Relaxed structures from a DFT study of Si on Hf's site in a stack of orthorhombic Hf0.5Zr0.5O2 between TiN(111) electrodes with 5.6 more O per nm²

They can include metastable forms and reference structures, such as a clean host or a free molecule. Learned potentials proposed many of the starting structures, and made any amorphous part.

A periodic cell (Hf35N60O162SiTi80Zr36), relaxed in r2SCAN:
374
Lattice="15.1531 0 0 0 10.5307 0 -0.4786 1.3889 25.1728" pbc="T T T"
Ti 1.694 2.509 0.024
Ti 7.674 2.541 0.014
Ti 4.643 2.584 0.01
Ti 9.162 5.112 0.04
Ti 12.269 5.271 0.014
Ti 1.668 7.787 0.043
Ti 7.71 7.818 0.009
Ti 10.702 7.837 0.03
Ti 4.624 7.862 0.005
Ti 3.144 10.387 0.043
Ti 9.168 10.369 0.047
Ti 3.179 5.144 0.064
N 12.221 3.472 1.001
N 1.636 0.787 1.126
N 4.659 0.806 1.111
N 7.676 0.798 1.129
N 10.695 0.799 1.102
N 13.741 0.86 1.054
N 6.167 3.45 1.11
N 0.153 3.451 1.073
N 1.62 6.045 1.114
N 10.722 6.04 1.08
N 4.664 6.093 1.132
N 7.675 6.063 1.122
N 13.753 6.108 1.116
N 0.108 8.717 1.079
N 6.175 8.715 1.103
N 12.238 8.74 1.089
N 3.159 3.416 1.159
N 9.167 3.395 1.165
N 3.143 8.68 1.165
N 9.197 8.667 1.164
Ti 13.753 4.329 2.248
Ti 0.091 1.685 2.272
Ti 3.133 1.678 2.298
Ti 6.171 1.687 2.298
Ti 9.201 1.676 2.311
Ti 12.241 1.715 2.273
Ti 1.632 4.312 2.286
Ti 4.67 4.308 2.316
Ti 7.668 4.3 2.318
Ti 10.702 4.301 2.278
Ti 0.089 6.957 2.292
Ti 3.164 6.957 2.316
Ti 6.168 6.959 2.297
Ti 9.204 6.952 2.302
Ti 12.243 6.975 2.302
Ti 1.633 9.582 2.293
Ti 4.658 9.57 2.308
Ti 7.678 9.574 2.325
Ti 10.711 9.593 2.299
Ti 13.745 9.619 2.264
N 1.614 2.566 3.528
N 13.736 2.579 3.516
N 0.102 5.201 3.522
N 3.139 5.194 3.546
N 9.196 5.181 3.547
N 12.231 5.2 3.519
N 1.61 7.83 3.533
N 10.723 7.839 3.541
N 13.744 7.849 3.524
N 0.099 10.474 3.524
N 3.142 10.458 3.549
N 12.228 10.496 3.53
N 4.653 2.548 3.55
N 7.686 2.547 3.565
N 10.713 2.566 3.552
N 6.162 5.184 3.558
N 4.667 7.826 3.563
N 7.686 7.824 3.563
N 6.174 10.45 3.56
N 9.2 10.464 3.573
Ti 1.607 0.827 4.778
Ti 4.666 0.795 4.784
Ti 7.687 0.797 4.83
Ti 10.706 0.841 4.848
Ti 13.755 0.807 4.763
Ti 3.127 3.437 4.788
Ti 6.16 3.401 4.8
Ti 9.215 3.442 4.809
Ti 0.083 3.451 4.758
Ti 12.229 3.455 4.788
Ti 1.614 6.088 4.781
Ti 4.652 6.067 4.789
Ti 7.667 6.064 4.792
Ti 10.706 6.076 4.776
Ti 13.751 6.074 4.771
Ti 0.085 8.72 4.772
Ti 3.134 8.702 4.785
Ti 6.176 8.684 4.827
Ti 9.206 8.713 4.788
Ti 12.244 8.74 4.774
N 3.137 1.706 5.942
N 1.61 4.34 5.938
N 3.138 6.972 5.938
N 9.216 6.959 5.935
N 12.237 6.99 5.945
N 0.111 1.695 5.958
N 6.16 1.651 5.992
N 12.183 1.76 6.021
N 4.628 4.288 5.979
N 7.668 4.294 5.977
N 10.691 4.34 5.993
N 13.74 4.33 5.963
N 6.15 6.906 6.01
N 0.11 6.956 5.97
N 7.699 9.543 6.05
N 1.612 9.608 5.952
N 4.641 9.552 5.977
N 10.733 9.636 5.968
N 13.738 9.602 5.958
N 9.201 1.696 6.063
Ti 1.651 2.601 7.033
Ti 13.759 2.581 7.049
Ti 3.106 5.245 7.041
Ti 12.188 5.233 7.009
Ti 1.662 7.85 7.037
Ti 10.721 7.888 7.024
Ti 13.755 7.861 7.049
Ti 0.102 10.479 7.048
Ti 3.129 10.499 7.036
Ti 4.639 2.546 7.083
Ti 7.647 2.568 7.065
Ti 6.144 5.124 7.086
Ti 0.117 5.194 7.058
Ti 9.155 5.242 7.06
Ti 7.716 7.701 7.086
Ti 4.613 7.811 7.075
Ti 6.13 10.437 7.072
Ti 9.219 10.448 7.118
Ti 12.249 10.507 7.063
Ti 10.616 2.68 7.263
O 1.606 0.862 8.305
O 3.128 3.494 8.274
O 12.348 3.589 8.287
O 1.606 6.125 8.321
O 10.751 6.167 8.254
O 3.142 8.762 8.278
O 12.278 8.766 8.332
O 4.54 0.605 8.537
O 10.927 0.882 8.498
O 6.255 3.2 8.481
O -0.024 3.426 8.522
O 4.514 5.885 8.527
O 7.499 5.95 8.472
O 6.318 8.508 8.544
O 9.329 8.527 8.476
O -0.046 8.69 8.549
O 7.518 0.587 8.561
O 13.953 0.8 8.557
O 13.973 6.055 8.579
O 9.847 2.868 9.297
Hf 0.5 1.769 9.748
Hf 7.868 9.333 9.72
Hf 5.923 1.529 9.837
Hf 8.235 4.136 9.809
Hf 13.421 4.394 9.761
Hf 0.487 7.025 9.792
Hf 13.482 9.63 9.757
Hf 5.894 6.695 9.851
Si 10.829 1.687 9.98
Hf 3.316 4.54 10.016
Hf 10.6 7.148 9.992
Hf 3.366 9.808 10.017
O 9.239 5.798 10.595
O 1.833 3.149 10.657
O 12.049 5.642 10.654
O 1.88 8.414 10.652
O 12.092 10.952 10.722
O 1.971 0.606 10.843
O 7.279 2.567 10.83
O 11.88 2.845 10.766
O 4.62 3.088 10.769
O 6.706 5.105 10.836
O 4.651 8.38 10.789
O 12.071 8.379 10.85
O 1.932 5.866 10.861
O 7.184 7.799 10.936
O 6.943 10.543 11.044
O 9.801 0.953 11.097
O 9.437 8.723 11.09
O 14.625 11.084 11.13
O 14.464 3.218 11.151
O 14.592 5.833 11.182
O 4.471 5.896 11.249
O 14.547 8.454 11.167
O 4.549 11.15 11.246
O 9.196 3.57 11.802
Zr 13.179 1.836 12.134
Zr 3.11 2.079 12.083
Zr 10.82 4.606 12.149
Zr 3.123 7.356 12.091
Zr 0.954 9.791 12.149
Zr 10.908 9.797 12.076
Zr 0.93 4.533 12.179
Zr 13.141 7.12 12.179
O 10.566 6.754 12.303
Zr 8.314 1.712 12.378
Zr 5.53 4.301 12.366
Zr 8.444 7.02 12.372
Zr 5.506 9.598 12.448
O 11.839 3.111 13.333
O 1.68 3.035 13.435
O 6.861 3.072 13.443
O 12.426 5.621 13.393
O 7.179 5.719 13.393
O 2.163 5.82 13.434
O 1.679 8.31 13.446
O 6.936 8.369 13.431
O 11.945 8.492 13.419
O 12.189 11.017 13.38
O 2.13 11.075 13.446
O 7.032 11.003 13.516
O 9.653 10.492 13.625
O 4.325 2.621 13.698
O 4.379 7.907 13.69
O -0.264 10.359 13.828
O 14.228 2.416 13.867
O -0.17 5.037 13.933
O 14.241 7.675 13.889
O 9.857 5.092 14.02
O 9.178 2.417 14.15
O 4.774 5.207 14.052
O 9.22 7.83 14.132
O 4.705 10.481 14.11
Hf 3.08 4.211 14.643
Hf 10.947 6.826 14.587
Hf 0.76 1.536 14.709
Hf 10.911 1.57 14.712
Hf 8.169 4.186 14.7
Hf 13.267 4.154 14.651
Hf 0.767 6.797 14.712
Hf 5.909 6.847 14.706
Hf 3.047 9.464 14.675
Hf 8.141 9.518 14.73
Hf 13.279 9.473 14.693
Hf 5.822 1.612 14.771
O 11.892 2.941 15.89
O 7.193 5.597 15.945
O 12.252 5.579 15.871
O 11.887 8.209 15.907
O 12.219 10.828 15.922
O 1.788 2.919 15.954
O 6.818 2.98 16.001
O 2.137 5.55 15.967
O 1.795 8.173 15.972
O 6.824 8.246 15.985
O 2.098 10.813 15.979
O 7.16 10.879 16.013
O -0.281 1.002 16.432
O 9.869 1.042 16.435
O 4.168 3.673 16.382
O 14.266 3.655 16.426
O 9.898 6.372 16.416
O 4.149 8.949 16.412
O 14.29 8.929 16.405
O 4.799 1.091 16.53
O 9.172 3.704 16.491
O -0.242 6.29 16.454
O 4.83 6.364 16.457
O 9.169 9.02 16.486
Zr 13.24 1.912 17.227
Zr 10.853 4.59 17.16
Zr 8.247 7.197 17.248
Zr 13.24 7.183 17.182
Zr 10.849 9.805 17.245
Zr 3.136 1.941 17.297
Zr 8.204 1.934 17.263
Zr 0.754 4.546 17.257
Zr 5.793 4.574 17.254
Zr 3.173 7.187 17.276
Zr 0.75 9.806 17.307
Zr 5.781 9.821 17.278
O 11.856 3.204 18.45
O 12.223 5.843 18.424
O 7.163 5.886 18.52
O 11.892 8.461 18.475
O 12.214 11.11 18.522
O 1.789 3.252 18.571
O 6.836 3.255 18.577
O 2.107 5.873 18.561
O 1.813 8.511 18.581
O 6.829 8.513 18.59
O 7.167 11.137 18.552
O 2.09 11.153 18.583
O 14.289 2.525 18.917
O 9.816 5.169 18.882
O 14.297 7.841 18.907
O 9.214 2.522 18.994
O 4.176 2.577 19.019
O -0.297 5.18 18.96
O 4.734 5.194 18.962
O 4.2 7.839 19.002
O 9.241 7.817 18.963
O -0.291 10.44 19.016
O 9.83 10.415 18.984
O 4.745 10.454 19.001
Hf 13.175 4.259 19.697
Hf 10.917 6.885 19.724
Hf 10.868 1.639 19.771
Hf 0.723 1.657 19.833
Hf 5.836 1.651 19.783
Hf 3.116 4.289 19.84
Hf 8.239 4.285 19.799
Hf 0.719 6.908 19.769
Hf 5.848 6.911 19.787
Hf 3.153 9.532 19.849
Hf 8.201 9.521 19.822
Hf 13.189 9.511 19.77
O 12.184 5.579 20.934
O 11.862 2.96 21.031
O 11.835 8.234 21.033
O 7.116 5.554 21.077
O 7.127 10.831 21.09
O 12.209 10.906 21.128
O 1.718 2.962 21.164
O 6.779 2.96 21.19
O 2.079 5.607 21.159
O 1.696 8.234 21.174
O 6.818 8.19 21.216
O 2.133 10.858 21.174
O 14.237 3.611 21.323
O 9.713 6.221 21.263
O 9.242 3.597 21.445
O -0.344 6.325 21.396
O 4.725 6.258 21.393
O 14.185 8.942 21.419
O 4.761 11.537 21.422
O 9.744 11.501 21.392
O 4.135 3.625 21.538
O 4.144 8.855 21.549
O 9.238 8.853 21.484
O -0.306 11.523 21.517
Zr 8.212 1.905 22.248
Zr 10.829 9.802 22.235
Zr 3.165 1.911 22.276
Zr 13.285 2.053 22.347
Zr 10.847 4.665 22.296
Zr 3.136 7.089 22.323
Zr 8.249 7.051 22.308
Zr 0.619 9.775 22.27
Zr 0.47 4.682 22.358
Zr 5.697 4.668 22.389
Zr 5.701 9.903 22.394
Zr 13.273 7.227 22.517
O 11.703 6.239 23.312
O 14.058 5.455 23.593
O 11.808 3.191 23.727
O 11.809 8.747 23.745
O -0.333 2.995 23.813
O 9.512 5.349 23.756
O 4.191 5.717 23.846
O 6.984 5.824 23.756
O -0.293 8.389 23.817
O 7.151 11.014 23.778
O 5.687 3.191 23.903
O 1.436 5.709 23.896
O 5.685 8.476 23.93
O 1.186 10.905 23.929
O 4.185 10.97 23.852
O 13.276 11.143 23.882
O 8.628 2.867 23.994
O 2.693 2.98 23.965
O 8.683 8.203 23.982
O 2.675 8.289 23.953
O 10.19 10.9 23.952
Ti 13.347 4.009 25.078
Ti -0.393 6.616 25.104
Ti 13.27 9.244 25.115
Ti -0.334 11.883 25.148
Ti 10.139 3.931 25.163
Ti 5.654 6.604 25.168
Ti 5.688 11.863 25.157
Ti 11.737 11.885 25.151

A periodic cell (Hf35N60O162SiTi80Zr36), relaxed in r2SCAN:
374
Lattice="15.1531 0 0 0 10.5307 0 -0.4786 1.3889 25.1728" pbc="T T T"
Ti 1.684 2.491 0.026
Ti 7.669 2.529 0.008
Ti 4.638 2.568 0.001
Ti 9.143 5.085 0.028
Ti 12.254 5.249 0.014
Ti 1.654 7.769 0.039
Ti 7.702 7.803 0.001
Ti 10.701 7.823 0.025
Ti 9.162 10.35 0.036
Ti 3.138 10.373 0.037
Ti 3.177 5.13 0.058
N 12.216 3.459 1.004
N 1.63 0.77 1.129
N 4.65 0.793 1.109
N 7.666 0.782 1.122
N 10.687 0.778 1.1
N 13.74 0.844 1.056
N 0.146 3.436 1.078
N 6.16 3.437 1.105
N 1.619 6.029 1.115
N 7.667 6.049 1.119
N 10.71 6.019 1.073
N 4.656 6.078 1.128
N 13.748 6.09 1.101
N 0.101 8.704 1.08
N 6.167 8.701 1.096
N 12.235 8.725 1.089
N 3.155 3.403 1.156
N 9.162 3.379 1.162
N 9.19 8.649 1.155
N 3.138 8.665 1.157
Ti 0.085 1.669 2.282
Ti 3.129 1.663 2.298
Ti 6.158 1.672 2.296
Ti 9.19 1.66 2.301
Ti 12.241 1.7 2.262
Ti 1.625 4.299 2.287
Ti 4.663 4.295 2.316
Ti 7.663 4.284 2.317
Ti 10.694 4.284 2.278
Ti 13.749 4.319 2.25
Ti 0.082 6.939 2.287
Ti 3.157 6.944 2.315
Ti 6.157 6.94 2.291
Ti 9.193 6.935 2.295
Ti 12.243 6.962 2.293
Ti 1.626 9.569 2.289
Ti 4.652 9.557 2.305
Ti 7.675 9.553 2.316
Ti 10.701 9.572 2.294
Ti 13.738 9.602 2.271
N 1.607 2.55 3.529
N 10.71 2.552 3.54
N 13.734 2.565 3.515
N 0.095 5.188 3.524
N 3.132 5.181 3.546
N 9.188 5.166 3.542
N 12.228 5.187 3.514
N 1.604 7.816 3.531
N 10.719 7.819 3.534
N 13.74 7.834 3.523
N 3.132 10.443 3.544
N 0.088 10.462 3.53
N 12.224 10.476 3.521
N 4.645 2.532 3.55
N 7.675 2.53 3.56
N 6.155 5.167 3.554
N 4.654 7.807 3.561
N 7.675 7.802 3.554
N 6.16 10.431 3.55
N 9.189 10.443 3.556
Ti 1.601 0.807 4.781
Ti 4.651 0.776 4.797
Ti 7.66 0.766 4.799
Ti 10.705 0.817 4.809
Ti 13.723 0.808 4.785
Ti 0.089 3.44 4.764
Ti 3.117 3.422 4.787
Ti 6.154 3.383 4.803
Ti 9.2 3.424 4.807
Ti 12.23 3.439 4.777
Ti 4.648 6.046 4.796
Ti 7.658 6.043 4.788
Ti 1.602 6.069 4.78
Ti 10.7 6.064 4.769
Ti 13.739 6.067 4.78
Ti 0.087 8.712 4.775
Ti 3.121 8.689 4.787
Ti 6.168 8.668 4.812
Ti 9.191 8.691 4.794
Ti 12.239 8.718 4.77
N 3.122 1.689 5.947
N 1.606 4.325 5.94
N 9.206 6.943 5.945
N 12.235 6.967 5.944
N 1.609 9.595 5.946
N 10.707 9.616 5.948
N 6.143 1.609 6.003
N 0.098 1.685 5.977
N 9.198 1.676 6.012
N 12.209 1.712 5.997
N 4.623 4.279 5.972
N 7.663 4.266 5.98
N 10.695 4.34 5.968
N 13.732 4.324 5.968
N 0.104 6.949 5.973
N 6.145 6.883 6.008
N 3.13 6.961 5.952
N 4.631 9.544 5.976
N 7.68 9.521 6.011
N 13.725 9.592 5.977
Ti 1.645 2.592 7.048
Ti 3.098 5.221 7.044
Ti 12.173 5.216 7.029
Ti 1.651 7.851 7.037
Ti 10.732 7.873 7.015
Ti 3.108 10.482 7.041
Ti 7.644 2.511 7.08
Ti 4.62 2.555 7.076
Ti 10.713 2.644 7.123
Ti 13.735 2.588 7.075
Ti 6.149 5.083 7.093
Ti 0.116 5.186 7.067
Ti 9.151 5.222 7.071
Ti 7.68 7.705 7.086
Ti 4.628 7.82 7.086
Ti 13.747 7.84 7.069
Ti 6.155 10.368 7.093
Ti 0.108 10.459 7.062
Ti 9.18 10.45 7.08
Ti 12.191 10.476 7.055
O 10.726 6.17 8.249
O 1.592 0.858 8.308
O 3.135 3.495 8.279
O 9.088 3.533 8.262
O 12.347 3.594 8.325
O 1.594 6.137 8.304
O 12.251 8.742 8.346
O 3.129 8.759 8.273
O 10.652 0.803 8.36
O 6.166 3.146 8.414
O 7.497 5.974 8.422
O 4.551 0.601 8.52
O 7.541 0.582 8.493
O 13.925 0.798 8.516
O -0.002 3.406 8.489
O 4.528 5.889 8.508
O 13.986 6.089 8.537
O 6.328 8.503 8.502
O 9.315 8.546 8.452
O -0.068 8.705 8.546
Hf 0.469 1.775 9.8
Hf 13.432 4.444 9.84
Hf 5.944 6.714 9.817
Hf 0.485 7.025 9.804
Hf 13.459 9.68 9.79
Si 10.52 1.447 9.944
Hf 5.894 1.533 9.854
Hf 8.021 9.395 9.854
Hf 3.365 4.537 10.036
Hf 10.664 7.216 9.992
Hf 3.328 9.809 10.028
Hf 8.351 4.075 10.072
O 11.979 0.605 10.594
O 12.147 5.929 10.629
O 1.89 3.14 10.65
O 9.357 5.794 10.651
O 1.859 8.415 10.657
O 9.384 10.888 10.741
O 7.418 2.419 10.787
O 4.678 3.088 10.796
O 6.729 5.036 10.762
O 1.967 5.863 10.839
O 4.628 8.371 10.763
O 1.906 0.599 10.861
O 7.227 7.772 10.916
O 12.044 8.57 10.892
O 6.694 10.421 10.901
O 12.097 3.464 11.022
O 14.559 3.148 11.098
O 14.528 8.429 11.143
O 14.535 11.05 11.121
O 4.459 0.638 11.242
O 14.628 5.805 11.178
O 4.528 5.9 11.247
O 9.462 8.548 11.181
O 9.208 3.651 11.921
Zr 13.007 1.967 12.12
Zr 3.114 2.08 12.095
Zr 3.135 7.357 12.078
Zr 10.877 9.968 12.135
Zr 0.952 4.532 12.176
Zr 10.919 4.688 12.207
Zr 13.086 7.214 12.195
Zr 0.914 9.797 12.175
Zr 8.561 1.679 12.411
Zr 5.542 4.308 12.402
O 10.631 6.767 12.41
Zr 8.5 7.024 12.398
Zr 5.489 9.583 12.416
O 1.705 3.049 13.441
O 6.903 3.057 13.398
O 12.498 5.64 13.406
O 7.168 5.701 13.354
O 2.183 5.829 13.423
O 1.703 8.317 13.432
O 6.935 8.352 13.4
O 7.09 10.975 13.417
O 12.353 10.968 13.391
O 2.144 11.093 13.437
O 11.849 3.163 13.493
O 11.945 8.509 13.465
O 4.353 2.652 13.696
O 4.376 7.913 13.69
O 14.241 2.444 13.842
O 9.68 10.429 13.763
O 14.269 7.707 13.892
O -0.187 10.342 13.901
O -0.122 5.041 13.954
O 9.897 5.098 14.111
O 4.781 5.219 14.078
O 4.732 10.496 14.092
O 9.173 7.775 14.208
O 9.15 2.399 14.281
Hf 10.944 1.572 14.644
Hf 10.963 6.853 14.63
Hf 0.746 1.562 14.697
Hf 5.893 1.612 14.693
Hf 3.082 4.226 14.655
Hf 8.182 4.192 14.687
Hf 13.305 4.173 14.693
Hf 0.777 6.813 14.701
Hf 5.922 6.858 14.688
Hf 3.057 9.492 14.662
Hf 8.112 9.508 14.725
Hf 13.292 9.489 14.705
O 11.895 2.96 15.942
O 7.213 5.635 15.921
O 12.27 5.61 15.889
O 11.895 8.244 15.937
O 12.238 10.854 15.924
O 1.793 2.947 15.952
O 6.802 3.014 15.969
O 2.159 5.586 15.965
O 1.798 8.208 15.958
O 6.8 8.276 15.973
O 2.125 10.848 15.974
O 7.18 10.915 15.968
O -0.263 1.032 16.449
O 4.151 3.708 16.416
O 4.144 8.976 16.419
O 4.825 1.122 16.499
O 9.91 1.076 16.493
O 14.281 3.665 16.466
O -0.226 6.308 16.463
O 4.849 6.39 16.468
O 9.935 6.406 16.496
O 14.291 8.946 16.455
O 9.148 9.048 16.52
O 9.136 3.76 16.552
Zr 13.226 1.919 17.228
Zr 8.228 1.956 17.225
Zr 5.811 4.589 17.229
Zr 10.865 4.591 17.164
Zr 8.247 7.221 17.233
Zr 13.247 7.199 17.195
Zr 10.854 9.835 17.234
Zr 5.789 9.856 17.246
Zr 3.157 1.95 17.272
Zr 0.778 4.565 17.253
Zr 3.177 7.21 17.258
Zr 0.767 9.835 17.285
O 12.242 5.837 18.438
O 11.851 3.204 18.478
O 7.18 5.88 18.503
O 11.882 8.463 18.488
O 7.183 11.136 18.522
O 12.229 11.107 18.53
O 1.787 3.251 18.568
O 6.823 3.253 18.559
O 2.127 5.876 18.557
O 1.806 8.514 18.569
O 6.815 8.515 18.568
O 2.11 11.156 18.579
O 9.851 5.156 18.94
O 14.282 7.83 18.948
O 9.194 2.512 19.018
O 14.275 2.524 18.953
O 4.169 2.575 19.033
O -0.272 5.178 18.979
O 4.756 5.196 18.974
O 4.185 7.841 19.017
O 9.213 7.806 18.996
O -0.269 10.437 19.033
O 9.857 10.409 19.025
O 4.757 10.464 18.99
Hf 13.184 4.266 19.697
Hf 10.915 6.892 19.714
Hf 10.871 1.647 19.763
Hf 0.73 1.662 19.817
Hf 5.849 1.658 19.756
Hf 3.124 4.294 19.821
Hf 8.233 4.284 19.774
Hf 0.733 6.913 19.759
Hf 5.853 6.914 19.757
Hf 3.151 9.547 19.824
Hf 8.196 9.53 19.792
Hf 13.195 9.516 19.761
O 11.852 2.982 21.045
O 12.212 5.608 20.952
O 11.83 8.248 21.04
O 7.137 5.581 21.064
O 7.143 10.859 21.074
O 12.223 10.924 21.132
O 1.714 2.981 21.165
O 6.772 2.986 21.175
O 2.103 5.626 21.165
O 6.81 8.221 21.195
O 1.702 8.252 21.164
O 2.143 10.873 21.172
O 9.747 6.269 21.311
O 14.222 3.632 21.353
O -0.318 6.341 21.409
O 4.762 6.284 21.405
O 14.173 8.959 21.438
O 9.774 11.541 21.425
O 4.781 11.557 21.422
O 4.134 3.648 21.54
O 9.225 3.634 21.459
O 4.143 8.882 21.544
O 9.218 8.895 21.496
O -0.293 11.541 21.525
Zr 8.216 1.93 22.229
Zr 10.833 9.815 22.225
Zr 3.175 1.929 22.257
Zr 13.279 2.051 22.333
Zr 0.483 4.688 22.346
Zr 10.855 4.674 22.283
Zr 3.163 7.123 22.294
Zr 8.239 7.095 22.275
Zr 0.62 9.789 22.257
Zr 5.714 4.672 22.367
Zr 5.712 9.919 22.374
Zr 13.266 7.219 22.481
O 11.714 6.242 23.319
O 14.05 5.455 23.595
O 11.809 3.183 23.737
O 11.807 8.746 23.745
O -0.331 2.993 23.831
O 9.555 5.32 23.795
O 4.186 5.719 23.848
O 7.002 5.811 23.756
O -0.303 8.375 23.825
O 7.145 11.003 23.777
O 5.683 3.189 23.897
O 1.409 5.676 23.928
O 5.681 8.471 23.917
O 1.174 10.887 23.939
O 4.181 10.967 23.851
O 13.272 11.142 23.884
O 8.621 2.855 23.998
O 2.687 2.965 23.965
O 8.677 8.184 23.987
O 2.67 8.268 23.952
O 10.189 10.885 23.963
Ti 13.348 3.996 25.073
Ti -0.382 6.599 25.101
Ti 13.268 9.235 25.108
Ti -0.341 11.874 25.147
Ti 5.676 11.853 25.147
Ti 11.734 11.867 25.15
Ti 10.141 3.91 25.166
Ti 5.652 6.593 25.157
Ti 4.143 9.235 25.168
